Relaxed crystal structures

Sr8Ti8N15 (P-4m2), relaxed in r2SCAN:
{"group": "P-4m2", "cell": {"a": 7.746, "c": 7.755}, "sites": [["Sr", "4j", 0.25, 0, 0.838], ["Sr", "4k", 0.2501, 0.5, 0.8422], ["Ti", "4j", 0.2582, 0, 0.4085], ["Ti", "4k", 0.2501, 0.5, 0.4182], ["N", "4j", 0.2497, 0, 0.1727], ["N", "4k", 0.2498, 0.5, 0.1823], ["N", "1c", 0.5, 0.5, 0.5], ["N", "2g", 0, 0.5, 0.5188], ["N", "4i", 0.2419, 0.2419, 0.5]]}

Sr4Ti4N7 (P-42m), relaxed in r2SCAN:
{"group": "P-42m", "cell": {"a": 5.472, "c": 7.794}, "sites": [["Sr", "4n", 0.25, 0.25, 0.8415], ["Ti", "4n", 0.2573, 0.2573, 0.413], ["N", "4n", 0.2497, 0.2497, 0.178], ["N", "1b", 0.5, 0.5, 0.5], ["N", "2f", 0.5, 0, 0.5]]}

Ca7ZrTi8N16 (P4mm), relaxed in r2SCAN:
{"group": "P4mm", "cell": {"a": 7.528, "c": 7.477}, "sites": [["Zr", "1a", 0, 0, 0.8644], ["Ca", "1b", 0.5, 0.5, 0.8422], ["Ca", "2c", 0.5, 0, 0.8476], ["Ca", "4d", 0.2482, 0.2482, 0.1511], ["Ti", "1a", 0, 0, 0.3936], ["Ti", "1b", 0.5, 0.5, 0.4184], ["Ti", "2c", 0.5, 0, 0.4059], ["Ti", "4d", 0.2424, 0.2424, 0.5877], ["N", "1a", 0, 0, 0.1348], ["N", "1b", 0.5, 0.5, 0.166], ["N", "2c", 0.5, 0, 0.159], ["N", "4d", 0.2217, 0.2217, 0.8372], ["N", "4e", 0.2477, 0, 0.4758], ["N", "4f", 0.2479, 0.5, 0.5187]]}
